Relaxed structures from a DFT study of Ti substituting for Al at the Σ3 (111)[1-10] symmetric tilt grain boundary in CsCl-type NiAl

They can include metastable forms and reference structures, such as a clean host or a free molecule. Learned potentials proposed many of the starting structures, and made any amorphous part.

A periodic cell (Al63Ni64Ti), relaxed in r2SCAN with the first 20 atoms held:
128
Lattice="8.0999 0 0 4.05 7.0148 0 0 0 27.1272" pbc="T T T"
Al 1.012 0.585 0
Al 5.062 0.585 0
Al 3.037 4.092 0
Al 7.087 4.092 0
Ni 5.062 2.923 1.181
Ni 9.112 2.923 1.181
Ni 7.087 6.43 1.181
Ni 11.137 6.43 1.181
Al 3.037 1.754 1.759
Al 7.087 1.754 1.759
Al 5.062 5.261 1.759
Al 9.112 5.261 1.759
Al 3.037 1.754 25.368
Al 7.087 1.754 25.368
Al 5.062 5.261 25.368
Al 9.112 5.261 25.368
Ni 5.062 2.923 25.946
Ni 9.112 2.923 25.946
Ni 7.087 6.43 25.946
Ni 11.137 6.43 25.946
Ni 1.014 0.586 2.582
Ni 5.062 0.586 2.582
Ni 3.038 4.091 2.582
Ni 7.088 4.092 2.584
Al 5.065 2.925 3.523
Al 9.116 2.925 3.524
Al 7.09 6.432 3.524
Al 11.14 6.432 3.522
Ni 3.042 1.756 4.292
Ni 7.091 1.756 4.285
Ni 5.066 5.264 4.285
Ni 9.117 5.264 4.285
Al 1.018 0.588 5.112
Al 5.067 0.588 5.112
Al 3.042 4.095 5.112
Al 7.092 4.095 5.111
Ni 5.065 2.925 5.977
Ni 9.122 2.925 5.978
Ni 7.093 6.438 5.978
Ni 11.143 6.434 5.969
Al 3.042 1.757 6.79
Al 7.093 1.756 6.771
Al 5.067 5.265 6.771
Al 9.119 5.265 6.771
Ni 1.017 0.588 7.585
Ni 5.068 0.588 7.586
Ni 3.043 4.096 7.586
Ni 7.092 4.095 7.581
Al 11.143 6.434 8.445
Al 5.063 2.923 8.452
Al 9.124 2.923 8.452
Al 7.093 6.441 8.452
Ni 7.094 1.754 9.243
Ni 5.066 5.267 9.243
Ni 9.121 5.267 9.243
Ni 3.045 1.759 9.322
Al 1.024 0.592 10.042
Al 5.066 0.591 10.042
Al 3.044 4.092 10.042
Al 7.094 4.096 10.021
Ni 5.074 2.93 10.99
Ni 9.118 2.932 10.992
Ni 7.097 6.431 10.992
Ni 11.147 6.436 10.978
Al 7.097 1.76 11.77
Al 5.072 5.267 11.77
Al 9.121 5.266 11.77
Ti 3.047 1.76 11.944
Ni 1.001 0.579 12.392
Ni 5.094 0.578 12.391
Ni 3.046 4.123 12.391
Ni 7.097 4.098 12.366
Al 5.124 2.959 13.586
Al 9.069 2.959 13.585
Al 7.097 6.376 13.585
Al 11.148 6.437 13.582
Ni 1.038 0.6 14.739
Ni 5.057 0.599 14.739
Ni 3.047 4.08 14.739
Ni 7.097 4.098 14.754
Al 3.047 1.76 15.297
Al 7.097 1.754 15.342
Al 5.067 5.269 15.342
Al 9.126 5.269 15.342
Ni 11.147 6.436 16.126
Ni 5.074 2.93 16.162
Ni 9.121 2.929 16.161
Ni 7.097 6.435 16.161
Al 1.014 0.586 17.086
Al 5.075 0.586 17.086
Al 3.045 4.103 17.086
Al 7.095 4.097 17.098
Ni 3.044 1.758 17.837
Ni 7.094 1.763 17.871
Ni 5.074 5.263 17.871
Ni 9.115 5.263 17.871
Al 5.065 2.925 18.684
Al 9.122 2.924 18.683
Al 7.093 6.438 18.683
Al 11.144 6.434 18.675
Ni 1.014 0.586 19.54
Ni 5.07 0.586 19.54
Ni 3.042 4.098 19.54
Ni 7.092 4.095 19.547
Al 3.042 1.757 20.343
Al 7.093 1.756 20.352
Al 5.067 5.265 20.352
Al 9.118 5.265 20.352
Ni 5.067 2.926 21.152
Ni 9.118 2.926 21.152
Ni 7.093 6.434 21.152
Ni 11.142 6.433 21.155
Al 1.018 0.588 22.014
Al 5.065 0.588 22.014
Al 3.042 4.093 22.014
Al 7.091 4.095 22.018
Ni 3.041 1.756 22.841
Ni 7.091 1.755 22.839
Ni 5.065 5.264 22.839
Ni 9.117 5.264 22.838
Al 5.065 2.925 23.604
Al 9.115 2.925 23.604
Al 7.09 6.432 23.604
Al 11.14 6.432 23.605
Ni 1.012 0.585 24.545
Ni 5.063 0.585 24.545
Ni 3.038 4.092 24.545
Ni 7.088 4.092 24.546

A periodic cell (Al63Ni64Ti), relaxed in r2SCAN with the first 20 atoms held:
128
Lattice="8.0999 0 0 4.05 7.0148 0 0 0 27.1272" pbc="T T T"
Al 1.012 0.585 0
Al 5.062 0.585 0
Al 3.037 4.092 0
Al 7.087 4.092 0
Ni 5.062 2.923 1.181
Ni 9.112 2.923 1.181
Ni 7.087 6.43 1.181
Ni 11.137 6.43 1.181
Al 3.037 1.754 1.759
Al 7.087 1.754 1.759
Al 5.062 5.261 1.759
Al 9.112 5.261 1.759
Al 3.037 1.754 25.368
Al 7.087 1.754 25.368
Al 5.062 5.261 25.368
Al 9.112 5.261 25.368
Ni 5.062 2.923 25.946
Ni 9.112 2.923 25.946
Ni 7.087 6.43 25.946
Ni 11.137 6.43 25.946
Ni 1.012 0.585 2.585
Ni 5.063 0.585 2.578
Ni 3.038 4.093 2.578
Ni 7.088 4.092 2.578
Al 5.065 2.925 3.518
Al 9.115 2.926 3.521
Al 7.091 6.431 3.521
Al 11.139 6.431 3.521
Ni 3.042 1.757 4.283
Ni 7.09 1.757 4.283
Ni 5.066 5.263 4.283
Ni 9.116 5.264 4.289
Al 1.016 0.587 5.109
Al 5.067 0.586 5.107
Al 3.041 4.096 5.107
Al 7.093 4.095 5.106
Ni 5.068 2.926 5.96
Ni 9.117 2.928 5.972
Ni 7.095 6.432 5.972
Ni 11.141 6.433 5.972
Al 3.043 1.757 6.767
Al 7.092 1.757 6.767
Al 5.067 5.264 6.767
Al 9.118 5.264 6.781
Ni 1.017 0.588 7.576
Ni 5.066 0.588 7.578
Ni 3.042 4.095 7.578
Ni 7.092 4.095 7.578
Al 5.068 2.927 8.43
Al 9.118 2.928 8.441
Al 7.094 6.434 8.441
Al 11.142 6.433 8.441
Ni 3.042 1.756 9.244
Ni 7.096 1.757 9.245
Ni 5.069 5.268 9.245
Ni 9.119 5.265 9.294
Al 1.02 0.589 10.031
Al 5.07 0.599 10.029
Al 3.053 4.092 10.029
Al 7.087 4.092 10.028
Ni 5.073 2.929 10.964
Ni 9.122 2.942 10.965
Ni 7.109 6.43 10.965
Ni 11.136 6.43 10.964
Al 3.042 1.757 11.777
Al 7.103 1.756 11.776
Al 5.072 5.274 11.776
Al 9.123 5.268 11.812
Ni 1.023 0.591 12.371
Ni 5.073 0.607 12.379
Ni 3.062 4.091 12.38
Ni 7.084 4.091 12.378
Ti 5.074 2.93 13.564
Al 9.121 2.909 13.563
Al 7.08 6.445 13.564
Al 11.164 6.446 13.564
Ni 5.073 0.607 14.748
Ni 3.062 4.09 14.748
Ni 7.084 4.09 14.749
Ni 1.023 0.591 14.756
Al 9.123 5.268 15.315
Al 3.042 1.757 15.35
Al 7.103 1.756 15.351
Al 5.072 5.274 15.351
Ni 5.073 2.929 16.163
Ni 9.123 2.942 16.162
Ni 7.109 6.43 16.162
Ni 11.136 6.43 16.163
Al 1.02 0.589 17.096
Al 5.07 0.599 17.098
Al 3.053 4.092 17.098
Al 7.087 4.092 17.099
Ni 9.119 5.265 17.833
Ni 3.042 1.756 17.883
Ni 7.096 1.757 17.882
Ni 5.069 5.268 17.882
Al 5.068 2.927 18.697
Al 9.118 2.928 18.686
Al 7.094 6.434 18.686
Al 11.142 6.433 18.687
Ni 5.066 0.588 19.549
Ni 3.042 4.095 19.549
Ni 7.092 4.095 19.549
Ni 1.017 0.588 19.551
Al 9.118 5.264 20.346
Al 3.043 1.757 20.36
Al 7.092 1.757 20.36
Al 5.067 5.264 20.36
Ni 5.068 2.926 21.168
Ni 9.117 2.929 21.155
Ni 7.095 6.432 21.155
Ni 11.141 6.433 21.155
Al 1.016 0.587 22.019
Al 5.067 0.586 22.02
Al 3.041 4.096 22.02
Al 7.093 4.095 22.021
Ni 3.042 1.757 22.844
Ni 7.09 1.757 22.844
Ni 5.066 5.263 22.844
Ni 9.116 5.264 22.838
Al 5.065 2.925 23.609
Al 9.115 2.926 23.606
Al 7.091 6.431 23.606
Al 11.139 6.431 23.606
Ni 1.013 0.585 24.542
Ni 5.063 0.585 24.549
Ni 3.038 4.092 24.549
Ni 7.088 4.092 24.549

A periodic cell (Al63Ni64Ti), relaxed in r2SCAN with the first 20 atoms held:
128
Lattice="8.0999 0 0 4.05 7.0148 0 0 0 27.1272" pbc="T T T"
Al 1.012 0.585 0
Al 5.062 0.585 0
Al 3.037 4.092 0
Al 7.087 4.092 0
Ni 5.062 2.923 1.181
Ni 9.112 2.923 1.181
Ni 7.087 6.43 1.181
Ni 11.137 6.43 1.181
Al 3.037 1.754 1.759
Al 7.087 1.754 1.759
Al 5.062 5.261 1.759
Al 9.112 5.261 1.759
Al 3.037 1.754 25.368
Al 7.087 1.754 25.368
Al 5.062 5.261 25.368
Al 9.112 5.261 25.368
Ni 5.062 2.923 25.946
Ni 9.112 2.923 25.946
Ni 7.087 6.43 25.946
Ni 11.137 6.43 25.946
Ni 1.013 0.585 2.577
Ni 5.062 0.585 2.584
Ni 3.038 4.092 2.584
Ni 7.088 4.092 2.584
Al 5.066 2.925 3.522
Al 9.115 2.922 3.52
Al 7.088 6.433 3.52
Al 11.143 6.434 3.52
Ni 3.042 1.757 4.292
Ni 7.092 1.756 4.292
Ni 5.067 5.264 4.292
Ni 9.117 5.264 4.279
Al 1.017 0.587 5.107
Al 5.067 0.584 5.114
Al 3.039 4.097 5.114
Al 7.095 4.097 5.113
Ni 5.069 2.927 5.972
Ni 9.119 2.926 5.965
Ni 7.093 6.434 5.965
Ni 11.144 6.434 5.964
Al 3.039 1.755 6.779
Al 7.097 1.754 6.779
Al 5.067 5.269 6.779
Al 9.118 5.264 6.785
Ni 1.018 0.588 7.6
Ni 5.067 0.595 7.582
Ni 3.049 4.091 7.582
Ni 7.086 4.091 7.582
Al 5.068 2.926 8.441
Al 9.118 2.945 8.441
Al 7.109 6.424 8.441
Al 11.127 6.425 8.441
Ni 3.041 1.756 9.265
Ni 7.097 1.757 9.267
Ni 5.07 5.268 9.266
Ni 9.119 5.265 9.294
Al 5.07 0.592 10.044
Al 3.048 4.095 10.044
Al 7.093 4.095 10.044
Ti 1.02 0.589 10.09
Ni 5.073 2.929 10.98
Ni 9.121 2.939 10.993
Ni 7.106 6.43 10.993
Ni 11.139 6.431 10.993
Al 3.062 1.768 11.815
Al 7.083 1.768 11.816
Al 5.073 5.25 11.816
Al 9.123 5.267 11.839
Ni 1.022 0.59 12.415
Ni 5.072 0.586 12.394
Ni 3.043 4.1 12.394
Ni 7.102 4.1 12.394
Al 5.072 2.928 13.566
Al 9.123 2.925 13.58
Al 7.094 6.438 13.58
Al 11.15 6.438 13.58
Ni 7.099 4.099 14.75
Ni 1.024 0.591 14.785
Ni 5.074 0.592 14.75
Ni 3.05 4.099 14.75
Al 3.049 1.761 15.325
Al 7.098 1.761 15.325
Al 5.074 5.267 15.325
Al 9.124 5.268 15.332
Ni 5.073 2.929 16.157
Ni 9.123 2.93 16.157
Ni 7.099 6.436 16.157
Ni 11.148 6.436 16.156
Al 1.021 0.59 17.11
Al 5.071 0.589 17.093
Al 3.046 4.097 17.094
Al 7.096 4.097 17.094
Ni 3.046 1.759 17.859
Ni 7.093 1.759 17.858
Ni 5.07 5.264 17.858
Ni 9.12 5.266 17.858
Al 5.069 2.927 18.683
Al 9.119 2.928 18.686
Al 7.095 6.434 18.686
Al 11.143 6.434 18.686
Ni 1.018 0.588 19.546
Ni 5.068 0.588 19.544
Ni 3.043 4.096 19.544
Ni 7.093 4.096 19.545
Al 3.043 1.757 20.351
Al 7.093 1.757 20.35
Al 5.068 5.265 20.35
Al 9.118 5.265 20.35
Ni 5.069 2.927 21.153
Ni 9.118 2.927 21.156
Ni 7.094 6.434 21.156
Ni 11.143 6.434 21.156
Al 1.017 0.588 22.017
Al 5.067 0.588 22.016
Al 3.042 4.095 22.016
Al 7.092 4.095 22.016
Ni 3.042 1.756 22.84
Ni 7.091 1.756 22.84
Ni 5.066 5.264 22.84
Ni 9.117 5.264 22.839
Al 5.066 2.925 23.604
Al 9.115 2.925 23.605
Al 7.09 6.432 23.605
Al 11.14 6.432 23.605
Ni 1.013 0.585 24.547
Ni 5.062 0.585 24.546
Ni 3.037 4.093 24.546
Ni 7.088 4.093 24.546

A slab (Al63Ni64Ti), relaxed in r2SCAN with the first 20 atoms held:
128
Lattice="8.0999 0 0 4.05 7.0148 0 0 0 38.69" pbc="T T F"
Al 3.035 1.76 18.097
Al 7.085 1.76 18.097
Al 5.06 5.267 18.097
Al 9.11 5.267 18.097
Ni 5.06 2.929 18.69
Ni 9.11 2.929 18.69
Ni 7.085 6.436 18.69
Ni 11.135 6.436 18.69
Al 1.01 0.59 19.867
Al 5.06 0.59 19.867
Al 3.035 4.098 19.867
Al 7.085 4.098 19.867
Ni 5.06 2.929 21.057
Ni 9.11 2.929 21.057
Ni 7.085 6.436 21.057
Ni 11.135 6.436 21.057
Al 3.035 1.76 21.625
Al 7.085 1.76 21.625
Al 5.06 5.267 21.625
Al 9.11 5.267 21.625
Al 9.109 2.832 6.506
Al 5.059 2.921 6.482
Al 7.006 6.476 6.506
Al 11.212 6.476 6.506
Ni 5.059 0.606 7.331
Ni 3.055 4.08 7.333
Ni 7.063 4.08 7.332
Ni 1.009 0.584 7.413
Ti 9.109 5.26 7.867
Al 3.038 1.755 8.09
Al 7.081 1.755 8.09
Al 5.059 5.257 8.091
Ni 5.059 2.922 8.907
Ni 9.109 2.917 8.948
Ni 7.079 6.431 8.948
Ni 11.139 6.432 8.948
Al 1.009 0.585 9.817
Al 5.059 0.589 9.766
Al 3.038 4.09 9.766
Al 7.08 4.09 9.766
Ni 9.109 5.26 10.506
Ni 3.039 1.757 10.63
Ni 7.08 1.757 10.63
Ni 5.06 5.257 10.631
Al 5.059 2.924 11.41
Al 9.109 2.934 11.416
Al 7.094 6.426 11.416
Al 11.125 6.426 11.416
Ni 1.009 0.588 12.287
Ni 5.059 0.592 12.264
Ni 3.038 4.093 12.263
Ni 7.081 4.093 12.263
Al 3.037 1.758 13.094
Al 7.081 1.758 13.094
Al 5.059 5.261 13.095
Al 9.109 5.264 13.062
Ni 5.059 2.925 13.895
Ni 9.109 2.929 13.879
Ni 7.088 6.43 13.879
Ni 11.13 6.43 13.879
Al 5.06 0.585 14.748
Al 3.033 4.096 14.747
Al 7.086 4.096 14.747
Al 1.01 0.588 14.754
Ni 3.037 1.758 15.575
Ni 7.083 1.758 15.575
Ni 5.06 5.262 15.574
Ni 9.11 5.264 15.562
Al 5.06 2.927 16.343
Al 9.11 2.929 16.34
Al 7.086 6.433 16.34
Al 11.133 6.433 16.34
Ni 1.01 0.59 17.278
Ni 5.06 0.59 17.281
Ni 3.035 4.097 17.281
Ni 7.085 4.097 17.281
Ni 1.01 0.59 22.462
Ni 5.06 0.59 22.462
Ni 3.035 4.097 22.462
Ni 7.085 4.097 22.462
Al 5.06 2.926 23.397
Al 9.11 2.926 23.398
Al 7.085 6.434 23.397
Al 11.135 6.434 23.397
Ni 3.035 1.756 24.157
Ni 7.085 1.756 24.157
Ni 5.06 5.264 24.157
Ni 9.11 5.264 24.157
Al 1.01 0.587 24.991
Al 5.06 0.587 24.991
Al 3.035 4.094 24.991
Al 7.085 4.094 24.991
Ni 5.06 2.925 25.845
Ni 9.11 2.925 25.845
Ni 7.085 6.433 25.845
Ni 11.135 6.433 25.845
Al 3.035 1.755 26.654
Al 7.085 1.755 26.654
Al 5.06 5.262 26.654
Al 9.11 5.263 26.654
Ni 1.01 0.586 27.467
Ni 5.06 0.586 27.467
Ni 3.035 4.093 27.468
Ni 7.085 4.093 27.468
Al 5.06 2.925 28.331
Al 9.11 2.925 28.331
Al 7.085 6.432 28.331
Al 11.135 6.432 28.331
Ni 3.035 1.755 29.136
Ni 7.085 1.755 29.136
Ni 5.06 5.262 29.136
Ni 9.11 5.262 29.137
Al 1.01 0.586 29.916
Al 5.06 0.586 29.917
Al 3.035 4.093 29.917
Al 7.085 4.093 29.917
Ni 5.06 2.923 30.858
Ni 9.11 2.923 30.858
Ni 7.085 6.431 30.858
Ni 11.135 6.431 30.858
Al 3.035 1.754 31.673
Al 7.085 1.754 31.673
Al 5.06 5.262 31.673
Al 9.11 5.262 31.673
Ni 1.01 0.585 32.183
Ni 5.06 0.585 32.184
Ni 3.035 4.093 32.184
Ni 7.085 4.093 32.184

A slab (Al63Ni64Ti), relaxed in r2SCAN with the first 20 atoms held:
128
Lattice="8.0999 0 0 4.05 7.0148 0 0 0 38.69" pbc="T T F"
Al 3.035 1.76 18.097
Al 7.085 1.76 18.097
Al 5.06 5.267 18.097
Al 9.11 5.267 18.097
Ni 5.06 2.929 18.69
Ni 9.11 2.929 18.69
Ni 7.085 6.436 18.69
Ni 11.135 6.436 18.69
Al 1.01 0.59 19.867
Al 5.06 0.59 19.867
Al 3.035 4.098 19.867
Al 7.085 4.098 19.867
Ni 5.06 2.929 21.057
Ni 9.11 2.929 21.057
Ni 7.085 6.436 21.057
Ni 11.135 6.436 21.057
Al 3.035 1.76 21.625
Al 7.085 1.76 21.625
Al 5.06 5.267 21.625
Al 9.11 5.267 21.625
Al 5.062 2.926 6.523
Al 9.112 2.926 6.523
Al 7.087 6.433 6.523
Al 11.137 6.433 6.523
Ni 1.012 0.584 7.366
Ni 5.062 0.584 7.366
Ni 3.037 4.091 7.366
Ni 7.087 4.091 7.366
Al 3.037 1.754 8.04
Al 7.087 1.754 8.04
Al 5.062 5.261 8.04
Al 9.112 5.261 8.04
Ni 5.062 2.922 8.956
Ni 9.112 2.922 8.956
Ni 7.087 6.43 8.956
Ni 11.137 6.43 8.956
Al 1.012 0.586 9.781
Al 5.062 0.586 9.781
Al 3.037 4.093 9.781
Al 7.087 4.093 9.781
Ni 3.037 1.756 10.591
Ni 7.087 1.756 10.591
Ni 5.062 5.263 10.591
Ni 9.112 5.263 10.591
Al 5.062 2.925 11.422
Al 9.112 2.925 11.422
Al 7.087 6.432 11.422
Al 11.137 6.432 11.422
Ni 1.012 0.589 12.269
Ni 5.062 0.589 12.27
Ni 3.037 4.097 12.27
Ni 7.087 4.097 12.27
Al 3.036 1.757 13.083
Al 7.087 1.757 13.083
Al 5.061 5.265 13.083
Al 9.111 5.265 13.083
Ni 5.061 2.925 13.886
Ni 9.111 2.925 13.886
Ni 7.086 6.433 13.886
Ni 11.136 6.433 13.886
Al 1.011 0.588 14.75
Al 5.061 0.589 14.75
Al 3.036 4.096 14.75
Al 7.086 4.096 14.75
Ni 3.036 1.758 15.568
Ni 7.086 1.758 15.568
Ni 5.061 5.265 15.568
Ni 9.111 5.265 15.568
Al 5.061 2.927 16.342
Al 9.111 2.927 16.341
Al 7.086 6.435 16.342
Al 11.136 6.435 16.342
Ni 1.01 0.59 17.282
Ni 5.06 0.59 17.281
Ni 3.035 4.098 17.281
Ni 7.085 4.098 17.281
Ni 1.01 0.59 22.457
Ni 5.06 0.589 22.462
Ni 3.034 4.098 22.462
Ni 7.086 4.098 22.462
Al 5.06 2.927 23.397
Al 9.11 2.923 23.397
Al 7.082 6.436 23.397
Al 11.138 6.436 23.397
Ni 9.11 5.264 24.144
Ni 3.033 1.756 24.162
Ni 7.086 1.756 24.162
Ni 5.06 5.266 24.162
Al 1.01 0.588 24.997
Al 5.06 0.585 24.989
Al 3.032 4.097 24.989
Al 7.088 4.097 24.989
Ni 5.06 2.926 25.843
Ni 9.11 2.928 25.844
Ni 7.086 6.433 25.845
Ni 11.134 6.433 25.845
Al 3.03 1.754 26.654
Al 7.09 1.754 26.654
Al 5.06 5.269 26.654
Al 9.11 5.264 26.661
Ni 1.01 0.587 27.505
Ni 5.06 0.59 27.457
Ni 3.038 4.093 27.457
Ni 7.082 4.093 27.457
Al 5.06 2.926 28.322
Al 9.11 2.938 28.334
Al 7.095 6.428 28.334
Al 11.124 6.428 28.334
Ni 3.034 1.756 29.136
Ni 7.085 1.756 29.136
Ni 5.06 5.265 29.137
Ni 9.11 5.265 29.158
Al 5.06 0.588 29.915
Al 3.034 4.095 29.915
Al 7.085 4.095 29.915
Ti 1.01 0.588 30.042
Ni 5.059 2.926 30.85
Ni 9.109 2.953 30.887
Ni 7.108 6.419 30.888
Ni 11.111 6.419 30.888
Al 3.053 1.767 31.673
Al 7.066 1.767 31.673
Al 5.059 5.243 31.674
Al 9.109 5.264 31.724
Ni 1.01 0.589 32.236
Ni 5.06 0.595 32.193
Ni 3.041 4.092 32.193
Ni 7.078 4.092 32.193

A slab (Al63Ni64Ti), relaxed in r2SCAN with the first 20 atoms held:
128
Lattice="8.0999 0 0 4.05 7.0148 0 0 0 38.69" pbc="T T F"
Al 3.035 1.76 18.097
Al 7.085 1.76 18.097
Al 5.06 5.267 18.097
Al 9.11 5.267 18.097
Ni 5.06 2.929 18.69
Ni 9.11 2.929 18.69
Ni 7.085 6.436 18.69
Ni 11.135 6.436 18.69
Al 1.01 0.59 19.867
Al 5.06 0.59 19.867
Al 3.035 4.098 19.867
Al 7.085 4.098 19.867
Ni 5.06 2.929 21.057
Ni 9.11 2.929 21.057
Ni 7.085 6.436 21.057
Ni 11.135 6.436 21.057
Al 3.035 1.76 21.625
Al 7.085 1.76 21.625
Al 5.06 5.267 21.625
Al 9.11 5.267 21.625
Ti 5.054 2.927 6.394
Al 9.103 2.948 6.535
Al 7.097 6.423 6.535
Al 11.11 6.423 6.535
Ni 5.053 0.632 7.338
Ni 3.066 4.072 7.339
Ni 7.04 4.072 7.338
Ni 1.003 0.587 7.36
Al 3.008 1.744 8.056
Al 7.099 1.744 8.057
Al 5.053 5.287 8.058
Al 9.104 5.264 8.054
Ni 5.054 2.924 8.806
Ni 9.104 2.938 8.978
Ni 7.091 6.425 8.978
Ni 11.117 6.425 8.978
Al 1.004 0.587 9.782
Al 5.054 0.604 9.776
Al 3.043 4.086 9.776
Al 7.066 4.086 9.776
Ni 3.024 1.754 10.606
Ni 7.085 1.754 10.606
Ni 5.055 5.271 10.608
Ni 9.105 5.265 10.585
Al 5.055 2.926 11.399
Al 9.105 2.925 11.428
Al 7.079 6.434 11.429
Al 11.132 6.434 11.429
Ni 1.006 0.589 12.285
Ni 5.056 0.595 12.261
Ni 3.037 4.093 12.261
Ni 7.075 4.093 12.261
Al 3.034 1.76 13.088
Al 7.079 1.76 13.088
Al 5.056 5.262 13.088
Al 9.106 5.265 13.081
Ni 5.056 2.926 13.889
Ni 9.106 2.926 13.884
Ni 7.081 6.434 13.884
Ni 11.132 6.434 13.885
Al 5.057 0.588 14.747
Al 3.031 4.097 14.747
Al 7.083 4.097 14.747
Al 1.007 0.589 14.754
Ni 3.034 1.759 15.572
Ni 7.081 1.758 15.572
Ni 5.058 5.263 15.571
Ni 9.108 5.265 15.567
Al 5.058 2.927 16.342
Al 9.108 2.929 16.341
Al 7.085 6.434 16.341
Al 11.132 6.434 16.341
Ni 1.01 0.59 17.278
Ni 5.059 0.591 17.282
Ni 3.035 4.097 17.28
Ni 7.084 4.097 17.28
Ni 1.01 0.59 22.462
Ni 5.06 0.59 22.461
Ni 3.035 4.097 22.461
Ni 7.085 4.097 22.461
Al 5.06 2.926 23.397
Al 9.11 2.926 23.397
Al 7.085 6.434 23.397
Al 11.135 6.434 23.397
Ni 3.035 1.756 24.157
Ni 7.085 1.756 24.157
Ni 5.06 5.264 24.157
Ni 9.11 5.264 24.157
Al 1.01 0.587 24.991
Al 5.06 0.587 24.991
Al 3.035 4.094 24.991
Al 7.085 4.094 24.991
Ni 5.06 2.925 25.845
Ni 9.11 2.925 25.845
Ni 7.085 6.433 25.845
Ni 11.135 6.433 25.845
Al 3.035 1.755 26.654
Al 7.085 1.755 26.654
Al 5.06 5.262 26.654
Al 9.11 5.262 26.654
Ni 1.01 0.585 27.467
Ni 5.06 0.585 27.468
Ni 3.035 4.093 27.468
Ni 7.085 4.093 27.468
Al 5.06 2.924 28.331
Al 9.11 2.924 28.331
Al 7.085 6.432 28.331
Al 11.135 6.432 28.331
Ni 3.035 1.754 29.136
Ni 7.085 1.754 29.136
Ni 5.06 5.262 29.136
Ni 9.11 5.262 29.136
Al 1.01 0.586 29.916
Al 5.06 0.586 29.916
Al 3.035 4.093 29.916
Al 7.085 4.093 29.916
Ni 5.06 2.923 30.858
Ni 9.11 2.923 30.858
Ni 7.085 6.431 30.858
Ni 11.135 6.431 30.858
Al 3.035 1.754 31.673
Al 7.085 1.754 31.673
Al 5.06 5.262 31.673
Al 9.11 5.262 31.673
Ni 1.01 0.585 32.183
Ni 5.06 0.585 32.183
Ni 3.035 4.093 32.183
Ni 7.085 4.092 32.183
